Relaxed structures from a DFT study of Si in place of Hf at the 180° domain wall on (110) in polar orthorhombic (Pca21) Hf0.5Zr0.5O2

They can include metastable forms and reference structures, such as a clean host or a free molecule. Learned potentials proposed many of the starting structures, and made any amorphous part.

The defect with the wall at one place (Hf35O144SiZr36), relaxed in r2SCAN+rVV10:
216
Lattice="10.1258 0 0 5.0629 7.2776 0 0.0004 -2.2373 32.5797" pbc="T T T"
O 2.183 2.014 0.044
O 7.247 2.014 0.047
Zr 7.637 3.94 0.727
Zr 12.699 3.939 0.729
Zr 2.387 0.152 0.841
Zr 7.45 0.151 0.84
O 4.547 2.893 1.034
O 9.611 2.894 1.032
O 6.277 5.628 1.022
O 11.34 5.627 1.022
O 8.82 5.664 1.118
O 13.882 5.664 1.118
O 3.719 0.574 2.468
O 8.783 0.574 2.467
O 6.958 3.269 2.528
O 12.021 3.268 2.528
O 1.18 0.601 2.639
O 6.243 0.6 2.64
Hf 5.005 6.087 2.754
Hf 10.068 6.087 2.754
Hf 5.03 2.306 2.908
Hf 10.093 2.306 2.906
O 4.402 4.247 3.408
O 9.465 4.247 3.407
O 6.896 5.748 3.762
O 11.959 5.748 3.761
Zr 2.488 0.445 4.338
Zr 7.551 0.444 4.338
Zr 7.565 3.958 4.455
Zr 12.628 3.957 4.456
O 3.772 2.112 4.636
O 8.834 2.112 4.635
O 6.289 2.228 4.718
O 11.352 2.228 4.718
O 9.405 6.648 4.671
O 14.468 6.648 4.671
O 3.771 4.295 6.132
O 8.833 4.296 6.132
O 1.802 -0.172 6.17
O 6.864 -0.172 6.169
O 6.285 4.417 6.207
O 11.348 4.417 6.207
Hf 5.034 2.577 6.389
Hf 10.097 2.577 6.388
Hf 5.019 6.082 6.516
Hf 10.081 6.082 6.517
O 4.379 0.767 7.04
O 9.442 0.767 7.039
O 6.924 2.268 7.39
O 11.987 2.268 7.39
Zr 7.556 4.219 7.943
Zr 12.619 4.219 7.941
Zr 2.468 0.446 8.093
Zr 7.53 0.446 8.093
O 8.786 5.928 8.204
O 13.849 5.928 8.203
O 4.448 3.215 8.311
O 9.511 3.217 8.309
O 6.234 5.948 8.39
O 11.297 5.949 8.392
O 1.21 0.864 9.729
O 6.272 0.864 9.73
O 3.759 0.911 9.83
O 8.822 0.912 9.826
O 7.078 3.575 9.803
O 12.141 3.58 9.801
Hf 9.97 6.386 10.002
Hf 15.034 6.386 9.999
Hf 5.111 2.586 10.127
Hf 10.173 2.587 10.124
O 4.74 4.51 10.752
O 9.799 4.51 10.751
O 7.914 6.104 10.889
O 12.981 6.105 10.893
Zr 2.465 0.747 11.579
Zr 7.528 0.749 11.577
Zr 7.715 4.24 11.68
Zr 12.782 4.239 11.679
O 0.488 -0.293 11.873
O 5.553 -0.29 11.878
O 3.827 2.438 11.868
O 8.888 2.439 11.866
O 6.346 2.472 11.961
O 11.411 2.476 11.951
O 6.382 4.66 13.302
O 11.45 4.668 13.293
O 3.153 0.07 13.375
O 8.206 0.089 13.384
O 8.93 4.69 13.487
O 13.994 4.694 13.492
Hf 5.104 2.9 13.598
Hf 10.171 2.898 13.587
Hf 5.08 -0.88 13.754
Hf 10.137 -0.869 13.75
O 10.794 1.061 14.231
O 5.715 1.059 14.26
O 8.308 2.545 14.624
O 3.233 2.551 14.606
Zr 7.622 4.542 15.169
Zr 12.685 4.548 15.171
Zr 2.55 0.777 15.308
Zr 7.586 0.779 15.319
O 5.81 3.413 15.517
O 10.861 3.451 15.489
O 6.337 6.191 15.465
O 11.403 6.204 15.475
O 3.838 -0.933 15.586
O 8.885 -0.916 15.571
O 11.392 1.075 16.947
O 13.43 3.95 16.956
O 8.323 3.964 16.974
O 6.318 1.046 17.063
O 3.816 1.246 17.118
O 8.866 1.243 17.121
Hf 10.152 -0.607 17.233
Hf 5.074 -0.635 17.276
Hf 10.147 2.896 17.315
Hf 5.097 2.903 17.366
O 10.856 4.847 17.82
O 5.788 4.854 17.847
O 3.243 -0.903 18.259
O 8.318 -0.895 18.3
Zr 2.566 1.054 18.841
Zr 7.615 1.058 18.852
O 11.4 2.662 18.945
Zr 7.643 4.605 18.914
Zr 12.705 4.56 18.898
O 6.358 2.736 19.081
O 10.886 -0.075 19.157
O 3.842 2.868 19.209
O 8.901 2.932 19.183
O 5.745 -0.181 19.376
O 3.451 0.458 20.635
O 8.438 0.588 20.615
O 11.636 4.526 20.573
O 6.472 4.94 20.614
O 14.043 5.073 20.732
Hf 10.189 3.185 20.824
O 9.201 5.297 20.793
Si 5.002 -0.312 20.915
Hf 5.125 3.261 20.87
Hf 10.182 -0.541 20.997
O 5.685 1.36 21.38
O 11.001 1.404 21.378
O 8.332 2.962 21.856
O 3.376 2.909 21.985
O 6.208 -0.757 22.16
Zr 12.611 4.891 22.382
Zr 7.748 4.951 22.409
Zr 7.532 1.146 22.481
Zr 2.587 1.158 22.597
O 1.254 -0.743 22.706
O 8.785 -0.559 22.825
O 5.91 3.711 22.783
O 10.859 3.712 22.789
O 3.794 -0.52 22.887
O 6.311 1.298 24.184
O 11.389 1.423 24.235
O 13.407 4.329 24.235
O 8.847 1.602 24.318
O 8.366 4.357 24.254
O 3.797 1.596 24.423
Hf 4.995 -0.281 24.535
Hf 10.113 -0.262 24.471
Hf 10.133 3.239 24.603
Hf 5.053 3.273 24.559
O 10.912 5.233 24.976
O 5.755 5.212 25.09
O 3.227 -0.567 25.598
O 8.321 -0.562 25.555
Zr 2.517 1.401 26.111
Zr 7.592 1.368 26.056
Zr 7.581 4.887 26.19
Zr 12.684 4.911 26.174
O 6.308 3.046 26.268
O 11.371 3.09 26.314
O 5.756 0.292 26.442
O 10.805 0.31 26.418
O 8.856 3.18 26.446
O 3.792 3.2 26.462
O 11.383 5.228 27.847
O 3.244 0.795 27.926
O 8.3 0.797 27.905
O 6.316 5.215 27.855
O 3.801 -1.914 27.953
O 8.868 -1.907 27.955
Hf 5.047 3.515 28.116
Hf 10.113 3.526 28.118
Hf 10.129 -0.246 28.247
Hf 5.072 -0.255 28.263
O 5.732 1.724 28.764
O 10.8 1.726 28.752
O 8.24 3.218 29.132
O 13.306 3.217 29.136
Zr 7.593 5.163 29.683
Zr 12.661 5.164 29.677
Zr 2.565 1.393 29.837
Zr 7.628 1.396 29.826
O 1.304 -0.399 29.928
O 6.37 -0.402 29.937
O 5.646 4.165 30.044
O 10.711 4.165 30.042
O 3.855 -0.382 30.141
O 8.919 -0.374 30.13
O 3.827 1.816 31.47
O 8.889 1.817 31.466
O 8.08 4.523 31.54
O 13.144 4.527 31.538
O 6.338 1.861 31.563
O 11.399 1.861 31.563
Hf 5.19 0.058 31.741
Hf 10.25 0.058 31.736
Hf 4.989 3.54 31.862
Hf 10.052 3.54 31.862
O 0.296 -1.816 32.49
O 5.359 -1.817 32.49

The defect with the wall at one place (Hf35O144SiZr36), relaxed in r2SCAN+rVV10:
216
Lattice="10.1258 0 0 5.0629 7.2776 0 0.0004 -2.2373 32.5797" pbc="T T T"
O 2.26 1.992 0.045
O 7.318 1.993 0.048
Zr 7.708 3.915 0.733
Zr 12.772 3.913 0.735
Zr 2.458 0.128 0.836
Zr 7.517 0.128 0.835
O 4.623 2.873 1.029
O 9.684 2.876 1.034
O 6.348 5.605 1.022
O 11.41 5.604 1.024
O 8.89 5.638 1.117
O 13.951 5.642 1.107
O 8.849 0.556 2.449
O 3.791 0.548 2.458
O 12.083 3.236 2.531
O 7.031 3.255 2.54
O 1.244 0.578 2.643
O 6.305 0.583 2.648
Hf 5.065 6.064 2.743
Hf 10.133 6.066 2.754
Hf 5.099 2.297 2.906
Hf 10.157 2.286 2.91
O 4.442 4.227 3.387
O 9.521 4.225 3.416
O 6.928 5.712 3.78
O 12.003 5.718 3.762
Zr 2.552 0.431 4.325
Zr 7.614 0.437 4.327
Zr 7.65 3.945 4.475
Zr 12.686 3.943 4.464
O 3.836 2.079 4.621
O 8.896 2.092 4.631
O 14.501 6.617 4.645
O 11.398 2.233 4.742
O 6.351 2.251 4.727
O 9.426 6.58 4.673
O 6.869 -0.162 6.112
O 1.85 -0.147 6.13
O 3.844 4.241 6.103
O 8.918 4.212 6.219
O 6.37 4.409 6.277
O 11.42 4.412 6.274
Hf 10.162 2.532 6.432
Hf 5.084 2.559 6.389
Hf 5.089 6.062 6.471
Hf 10.139 6.069 6.522
O 4.386 0.743 7.004
O 9.443 0.736 6.976
O 11.993 2.263 7.415
O 6.919 2.271 7.456
Zr 7.621 4.225 8.008
Zr 12.671 4.22 7.997
Zr 7.594 0.449 8.054
Zr 2.53 0.493 8.07
O 13.961 5.828 8.101
O 8.878 5.903 8.237
O 4.351 3.091 8.313
O 6.335 6.099 8.339
O 11.394 6.034 8.365
O 9.491 2.985 8.531
O 8.663 0.415 9.729
O 3.701 0.828 9.77
O 11.786 3.624 9.792
O 6.799 3.754 9.771
O 6.256 0.961 9.888
O 11.098 1.186 9.95
Hf 5.048 6.351 9.981
Hf 10.112 6.427 10.026
Si 10.234 2.855 10.071
Hf 5.055 2.626 10.153
O 9.552 4.526 10.535
O 4.236 4.571 10.534
O 6.905 6.128 11.013
O 11.861 6.075 11.141
O 9.03 2.409 11.316
Zr 7.689 0.78 11.538
Zr 2.427 0.841 11.565
Zr 7.705 4.313 11.637
Zr 12.65 4.325 11.753
O 4.263 -0.401 11.939
O 9.44 -0.4 11.945
O 3.858 2.423 11.862
O 6.453 2.608 11.982
O 11.445 2.646 12.045
O 8.927 4.463 13.34
O 1.808 0.246 13.411
O 6.893 0.218 13.391
O 3.849 4.589 13.391
O 6.391 4.768 13.474
Hf 5.125 2.904 13.627
O 11.441 4.762 13.579
Hf 5.121 -0.839 13.716
Hf 10.242 2.885 13.691
Hf 10.168 -0.873 13.759
O 9.388 1.122 14.133
O 4.419 1.101 14.246
O 6.916 2.604 14.712
O 12.01 2.599 14.755
Zr 7.645 4.534 15.213
Zr 2.593 0.775 15.346
Zr 7.616 0.799 15.33
Zr 12.72 4.567 15.268
O 8.93 6.211 15.424
O 8.929 -1.022 15.471
O 1.319 -0.932 15.603
O 6.383 -0.912 15.618
O 4.432 3.476 15.574
O 9.482 3.458 15.598
O 3.859 1.103 17.011
O 8.917 1.116 17.003
O 6.369 1.259 17.111
O 11.436 1.252 17.11
O 6.938 3.962 17.061
O 11.994 3.961 17.082
Hf 5.128 -0.597 17.273
Hf 10.187 -0.586 17.274
Hf 5.109 2.92 17.403
Hf 10.165 2.911 17.419
O 4.437 4.892 17.909
O 9.505 4.889 17.92
O 1.934 -0.894 18.288
O 6.994 -0.895 18.293
Zr 2.582 1.051 18.839
Zr 7.64 1.052 18.834
Zr 7.61 4.562 18.982
Zr 12.673 4.559 18.994
O 3.808 2.767 19.084
O 8.868 2.764 19.093
O 4.529 0.053 19.2
O 9.589 0.053 19.198
O 6.319 2.792 19.286
O 11.382 2.784 19.297
O 6.348 4.982 20.622
O 11.411 4.982 20.626
O 2.094 0.411 20.696
O 7.156 0.415 20.694
O 8.9 5.027 20.719
O 13.965 5.027 20.719
Hf 4.988 3.224 20.893
Hf 10.048 3.224 20.897
Hf 5.185 -0.572 21.018
Hf 10.249 -0.572 21.018
O 4.816 1.35 21.645
O 9.878 1.348 21.646
O 7.991 2.942 21.783
O 13.054 2.942 21.779
Zr 7.6 4.868 22.463
Zr 12.664 4.867 22.465
Zr 2.725 1.08 22.577
Zr 7.787 1.079 22.576
O 3.897 -0.721 22.758
O 8.96 -0.723 22.758
O 5.626 3.822 22.768
O 10.691 3.821 22.77
O 1.354 -0.685 22.854
O 6.418 -0.685 22.854
O 6.455 1.502 24.203
O 11.518 1.502 24.203
O 8.28 4.198 24.264
O 13.342 4.196 24.264
O 3.932 1.529 24.375
O 8.995 1.529 24.375
Hf 5.17 -0.262 24.49
Hf 10.232 -0.262 24.49
Hf 5.145 3.235 24.642
Hf 10.207 3.235 24.643
O 5.773 5.175 25.143
O 10.836 5.175 25.143
O 3.278 -0.601 25.497
O 8.341 -0.601 25.497
Zr 2.623 1.373 26.074
Zr 7.686 1.373 26.074
Zr 7.672 4.886 26.191
Zr 12.735 4.886 26.192
O 5.832 0.299 26.407
O 10.895 0.299 26.407
O 6.403 3.04 26.371
O 11.466 3.04 26.372
O 3.886 3.157 26.453
O 8.948 3.157 26.454
O 3.31 0.757 27.905
O 8.373 0.757 27.905
O 6.404 5.224 27.867
O 11.466 5.224 27.867
O 8.952 5.345 27.943
O 14.015 5.346 27.942
Hf 5.14 3.505 28.123
Hf 10.203 3.505 28.124
Hf 5.156 -0.267 28.252
Hf 10.219 -0.267 28.253
O 5.796 1.696 28.774
O 10.858 1.696 28.775
O 8.313 3.196 29.126
O 13.376 3.196 29.125
Zr 7.681 5.147 29.678
Zr 12.744 5.148 29.677
Zr 2.643 1.375 29.829
Zr 7.707 1.375 29.828
O 1.388 -0.421 29.939
O 6.451 -0.421 29.939
O 5.726 4.145 30.044
O 10.789 4.144 30.046
O 3.94 -0.401 30.126
O 9.004 -0.4 30.127
O 3.902 1.792 31.464
O 8.965 1.792 31.465
O 8.159 4.503 31.538
O 13.221 4.508 31.536
O 6.415 1.84 31.562
O 11.478 1.84 31.565
Hf 5.266 0.037 31.735
Hf 10.33 0.037 31.738
Hf 5.064 3.516 31.86
Hf 10.126 3.515 31.863
O 0.374 -1.839 32.487
O 5.434 -1.839 32.488

The defect with the wall at one place (Hf35O144SiZr36), relaxed in r2SCAN+rVV10:
216
Lattice="10.1258 0 0 5.0629 7.2776 0 0.0004 -2.2373 32.5797" pbc="T T T"
O 2.192 2.005 0.049
O 7.255 2.005 0.049
Zr 7.645 3.93 0.731
Zr 12.707 3.93 0.731
Zr 2.394 0.143 0.844
Zr 7.457 0.143 0.845
O 4.556 2.886 1.037
O 9.619 2.886 1.036
O 6.285 5.619 1.026
O 11.348 5.619 1.026
O 8.827 5.655 1.121
O 13.89 5.655 1.123
O 3.727 0.566 2.47
O 8.79 0.566 2.471
O 6.966 3.26 2.532
O 12.029 3.26 2.532
O 1.187 0.592 2.643
O 6.25 0.592 2.643
Hf 5.013 6.079 2.758
Hf 10.075 6.078 2.757
Hf 5.037 2.298 2.911
Hf 10.101 2.299 2.91
O 4.41 4.239 3.412
O 9.472 4.239 3.411
O 6.904 5.74 3.765
O 11.966 5.74 3.765
Zr 2.496 0.437 4.34
Zr 7.559 0.437 4.341
Zr 7.572 3.949 4.46
Zr 12.636 3.949 4.46
O 3.779 2.104 4.64
O 8.842 2.104 4.639
O 6.296 2.22 4.722
O 11.359 2.22 4.721
O 9.413 6.64 4.674
O 14.475 6.639 4.676
O 3.779 4.285 6.138
O 8.841 4.287 6.135
O 1.808 -0.179 6.172
O 6.872 -0.179 6.173
O 6.293 4.409 6.211
O 11.357 4.409 6.21
Hf 5.043 2.569 6.395
Hf 10.105 2.57 6.391
Hf 5.026 6.072 6.52
Hf 10.089 6.073 6.518
O 4.387 0.759 7.043
O 9.451 0.759 7.044
O 6.937 2.261 7.39
O 11.997 2.261 7.392
Zr 7.563 4.208 7.949
Zr 12.628 4.209 7.949
Zr 2.472 0.437 8.093
Zr 7.54 0.437 8.093
O 8.792 5.921 8.203
O 13.857 5.92 8.206
O 4.461 3.21 8.319
O 9.522 3.212 8.312
O 6.242 5.936 8.394
O 11.304 5.937 8.393
O 1.209 0.854 9.726
O 6.278 0.861 9.72
O 3.765 0.907 9.831
O 8.83 0.907 9.835
O 7.095 3.562 9.813
O 12.154 3.566 9.811
Hf 4.915 6.376 10.006
Hf 9.973 6.374 9.995
Hf 5.12 2.581 10.141
Hf 10.176 2.585 10.133
O 4.767 4.504 10.768
O 9.803 4.504 10.759
O 7.924 6.089 10.892
O 12.997 6.091 10.886
Zr 2.469 0.746 11.563
Zr 7.531 0.747 11.566
Zr 7.706 4.23 11.698
Zr 12.793 4.23 11.692
O 0.522 -0.328 11.883
O 5.573 -0.295 11.857
O 3.842 2.435 11.892
O 8.887 2.445 11.873
O 6.347 2.472 11.973
O 11.409 2.452 11.955
O 8.254 0.074 13.338
O 11.447 4.631 13.273
O 3.144 0.085 13.355
O 6.369 4.604 13.39
O 8.917 4.699 13.507
O 13.992 4.697 13.515
Hf 5.103 2.874 13.648
Hf 10.171 2.902 13.597
Hf 5.074 -0.891 13.715
Hf 10.147 -0.881 13.759
O 5.735 1.047 14.228
O 10.785 1.06 14.255
O 3.22 2.569 14.583
O 8.282 2.587 14.625
Zr 12.694 4.546 15.2
Zr 7.617 4.558 15.211
Zr 2.567 0.815 15.278
Zr 7.631 0.77 15.264
O 11.392 6.137 15.351
O 1.289 -1.059 15.482
O 10.881 3.424 15.505
O 3.829 -0.862 15.556
O 8.895 -0.927 15.584
O 5.735 3.323 15.726
O 6.566 0.746 16.942
O 11.528 1.161 16.982
O 13.563 3.938 16.992
O 8.426 4.064 16.971
O 8.974 1.284 17.093
Hf 5.126 -0.604 17.192
Hf 10.182 -0.526 17.239
O 4.132 1.509 17.154
Si 4.994 3.181 17.278
Hf 10.179 2.947 17.36
O 5.664 4.841 17.751
O 10.982 4.885 17.756
O 3.26 -0.83 18.22
O 8.427 -0.881 18.35
O 6.203 2.731 18.521
Zr 7.543 1.103 18.747
Zr 2.681 1.163 18.773
Zr 7.525 4.632 18.842
Zr 12.706 4.646 18.963
O 10.967 -0.08 19.148
O 11.374 2.741 19.073
O 5.791 -0.077 19.155
O 8.782 2.93 19.186
O 3.788 2.969 19.251
O 6.307 4.784 20.543
O 8.341 0.54 20.603
O 3.298 0.567 20.62
O 11.383 4.911 20.597
O 8.843 5.089 20.687
Hf 10.11 3.225 20.834
O 13.919 5.083 20.791
Hf 10.11 -0.515 20.924
Hf 4.993 3.206 20.898
Hf 5.063 -0.55 20.968
O 5.851 1.443 21.339
O 10.819 1.421 21.456
O 8.326 2.92 21.925
O 3.234 2.914 21.97
Zr 7.587 4.857 22.42
Zr 7.616 1.126 22.544
Zr 12.637 4.89 22.476
O 1.241 -0.744 22.632
Zr 2.513 1.102 22.56
O 6.305 -0.698 22.677
O 3.791 -0.595 22.819
O 8.852 -0.578 22.834
O 5.759 3.77 22.8
O 10.809 3.788 22.776
O 6.319 1.436 24.222
O 11.378 1.421 24.231
O 8.3 4.3 24.25
O 13.371 4.298 24.272
O 3.798 1.568 24.357
O 8.865 1.574 24.358
Hf 5.058 -0.264 24.484
Hf 10.117 -0.276 24.481
Hf 5.066 3.237 24.626
Hf 10.122 3.247 24.609
O 5.757 5.202 25.095
O 10.828 5.204 25.083
O 3.231 -0.578 25.54
O 8.296 -0.578 25.544
Zr 2.531 1.375 26.083
Zr 7.599 1.377 26.077
Zr 7.6 4.901 26.191
Zr 12.664 4.898 26.201
O 6.32 3.057 26.337
O 11.38 3.06 26.327
O 5.754 0.297 26.422
O 10.814 0.297 26.424
O 8.865 3.18 26.449
O 3.801 3.171 26.46
O 3.238 0.777 27.914
O 8.303 0.781 27.912
O 6.326 5.224 27.865
O 11.387 5.223 27.865
O 3.811 -1.918 27.951
O 8.873 -1.919 27.954
Hf 5.06 3.515 28.126
Hf 10.12 3.514 28.122
Hf 5.078 -0.256 28.255
Hf 10.141 -0.255 28.255
O 5.73 1.712 28.771
O 10.795 1.714 28.768
O 8.243 3.209 29.131
O 13.306 3.209 29.134
Zr 7.605 5.158 29.684
Zr 12.666 5.157 29.686
Zr 2.571 1.387 29.834
Zr 7.634 1.387 29.833
O 1.313 -0.408 29.939
O 6.376 -0.408 29.939
O 5.654 4.157 30.049
O 10.715 4.157 30.047
O 3.864 -0.387 30.136
O 8.926 -0.387 30.136
O 3.834 1.807 31.47
O 8.897 1.808 31.468
O 8.088 4.515 31.542
O 13.15 4.515 31.543
O 6.345 1.853 31.567
O 11.408 1.853 31.566
Hf 5.196 0.05 31.741
Hf 10.259 0.05 31.74
Hf 4.997 3.53 31.867
Hf 10.059 3.531 31.866
O 0.302 -1.825 32.493
O 5.366 -1.825 32.493

The defect with the wall at one place (Hf35O144SiZr36), relaxed in r2SCAN+rVV10:
216
Lattice="10.1258 0 0 5.0629 7.2776 0 0.0004 -2.2373 32.5797" pbc="T T T"
O 2.199 2.005 0.048
O 7.262 2.004 0.048
Zr 7.651 3.928 0.734
Zr 12.714 3.928 0.733
Zr 2.401 0.142 0.843
Zr 7.464 0.141 0.844
O 4.564 2.885 1.036
O 9.627 2.885 1.035
O 6.292 5.618 1.025
O 11.355 5.618 1.024
O 8.834 5.654 1.118
O 13.897 5.654 1.119
O 3.735 0.564 2.467
O 8.799 0.564 2.467
O 6.971 3.26 2.535
O 12.034 3.259 2.535
O 1.194 0.59 2.647
O 6.257 0.591 2.647
Hf 5.017 6.077 2.759
Hf 10.08 6.077 2.758
Hf 5.044 2.299 2.912
Hf 10.107 2.3 2.911
O 4.407 4.236 3.412
O 9.47 4.237 3.412
O 6.898 5.732 3.774
O 11.962 5.732 3.772
Zr 2.503 0.436 4.344
Zr 7.565 0.437 4.343
Zr 7.578 3.951 4.471
Zr 12.642 3.951 4.469
O 3.783 2.103 4.641
O 8.846 2.104 4.639
O 6.298 2.232 4.733
O 11.361 2.23 4.731
O 9.411 6.629 4.672
O 14.474 6.627 4.674
O 1.81 -0.17 6.159
O 6.872 -0.167 6.156
O 3.781 4.28 6.153
O 8.843 4.282 6.152
O 6.299 4.401 6.259
O 11.363 4.399 6.252
Hf 5.037 2.566 6.404
Hf 10.098 2.567 6.397
Hf 5.035 6.076 6.526
Hf 10.095 6.074 6.523
O 4.362 0.746 7.016
O 9.424 0.747 7.014
O 6.885 2.252 7.441
O 11.943 2.251 7.441
Zr 7.564 4.207 7.997
Zr 12.63 4.207 7.989
Zr 7.564 0.448 8.099
Zr 2.502 0.451 8.103
O 8.843 5.889 8.249
O 13.907 5.889 8.249
O 4.354 3.127 8.341
O 9.418 3.132 8.334
O 11.359 5.999 8.35
O 6.298 6.001 8.365
O 3.771 0.782 9.775
O 8.841 0.782 9.768
O 6.867 3.606 9.836
O 11.932 3.6 9.826
O 1.23 0.902 9.861
O 6.288 0.913 9.853
Hf 5.04 6.348 10.037
Hf 10.106 6.338 10.029
Hf 5.025 2.575 10.188
Hf 10.089 2.575 10.168
O 4.378 4.542 10.684
O 9.423 4.541 10.683
O 11.991 6.033 11.024
O 6.897 6.03 11.091
Zr 2.509 0.717 11.593
Zr 7.559 0.714 11.578
Zr 12.614 4.209 11.742
O 8.79 2.424 11.849
Zr 7.518 4.206 11.767
O 4.45 -0.287 11.936
O 3.745 2.421 11.887
O 9.51 -0.289 11.956
O 11.307 2.431 12.041
O 6.237 2.455 12.067
O 11.338 4.617 13.346
O 7.078 0.064 13.413
O 2.038 0.092 13.47
O 6.257 4.602 13.475
O 8.816 4.694 13.482
O 13.9 4.695 13.494
Hf 9.97 2.888 13.641
Hf 5.115 -0.936 13.746
Hf 0.062 -0.899 13.776
Hf 4.925 2.876 13.752
O 4.772 0.984 14.398
O 9.811 1.018 14.38
O 2.909 2.613 14.541
O 7.904 2.625 14.547
Zr 12.602 4.541 15.21
Zr 7.728 0.725 15.28
Zr 2.707 0.765 15.326
Zr 7.524 4.547 15.251
O 3.829 -1.03 15.501
O 8.901 -1.044 15.509
O 10.661 3.454 15.505
O 11.39 6.178 15.504
O 1.293 -1.001 15.619
O 5.514 3.343 15.782
O 6.567 0.876 16.902
O 11.544 1.223 16.94
O 13.394 3.91 17.007
O 8.299 3.962 16.998
O 8.993 1.256 17.125
Hf 5.143 -0.551 17.187
Hf 10.178 -0.521 17.24
O 4.094 1.472 17.178
Hf 10.151 2.953 17.389
Si 4.855 3.198 17.401
O 5.549 4.822 17.821
O 10.862 4.889 17.819
O 3.216 -0.837 18.16
O 8.35 -0.877 18.283
O 6.183 2.742 18.642
Zr 7.54 1.129 18.74
Zr 2.643 1.156 18.761
Zr 7.514 4.629 18.842
Zr 12.658 4.677 18.947
O 5.785 -0.062 19.133
O 10.939 -0.066 19.127
O 11.382 2.744 19.107
O 3.833 3.003 19.131
O 8.787 2.925 19.202
O 8.333 0.524 20.59
O 3.296 0.568 20.593
O 6.304 4.828 20.552
O 11.37 4.931 20.605
O 8.837 5.094 20.675
Hf 5.023 3.211 20.839
Hf 10.113 3.23 20.838
O 13.916 5.08 20.751
Hf 10.113 -0.521 20.932
Hf 5.066 -0.544 20.961
O 5.84 1.439 21.346
O 10.811 1.414 21.455
O 3.236 2.913 21.895
O 8.319 2.921 21.916
Zr 7.587 4.862 22.414
Zr 2.521 1.114 22.545
Zr 7.619 1.121 22.532
Zr 12.651 4.886 22.453
O 1.253 -0.734 22.637
O 6.315 -0.702 22.674
O 3.8 -0.587 22.8
O 8.865 -0.587 22.818
O 5.752 3.771 22.771
O 10.823 3.78 22.773
O 6.328 1.438 24.212
O 11.39 1.426 24.223
O 8.308 4.3 24.241
O 3.806 1.573 24.335
O 8.874 1.572 24.346
O 13.373 4.286 24.251
Hf 5.067 -0.263 24.472
Hf 10.129 -0.272 24.473
Hf 5.077 3.239 24.607
Hf 10.131 3.246 24.605
O 5.765 5.2 25.08
O 10.831 5.204 25.078
O 3.238 -0.576 25.526
O 8.303 -0.581 25.53
Zr 2.543 1.376 26.072
Zr 7.606 1.376 26.069
Zr 7.608 4.901 26.183
Zr 12.672 4.896 26.189
O 6.329 3.058 26.325
O 11.389 3.059 26.321
O 5.76 0.299 26.411
O 10.824 0.295 26.415
O 3.812 3.172 26.446
O 8.874 3.179 26.441
O 3.819 -1.918 27.943
O 8.881 -1.919 27.945
O 3.247 0.778 27.905
O 8.31 0.78 27.904
O 6.334 5.223 27.857
O 11.396 5.223 27.857
Hf 5.068 3.514 28.117
Hf 10.129 3.514 28.116
Hf 5.086 -0.255 28.248
Hf 10.149 -0.255 28.248
O 5.739 1.712 28.762
O 10.803 1.713 28.762
O 8.252 3.209 29.125
O 13.315 3.209 29.126
Zr 7.612 5.157 29.679
Zr 12.675 5.157 29.681
Zr 2.579 1.387 29.829
Zr 7.642 1.386 29.829
O 1.321 -0.408 29.934
O 6.384 -0.408 29.933
O 5.661 4.155 30.042
O 10.724 4.155 30.042
O 3.873 -0.386 30.129
O 8.935 -0.386 30.129
O 3.841 1.806 31.467
O 8.904 1.806 31.466
O 8.096 4.517 31.538
O 13.159 4.517 31.539
O 6.353 1.852 31.564
O 11.416 1.852 31.563
Hf 5.204 0.05 31.738
Hf 10.267 0.05 31.738
Hf 5.004 3.53 31.864
Hf 10.067 3.53 31.863
O 0.311 -1.826 32.489
O 5.375 -1.826 32.489
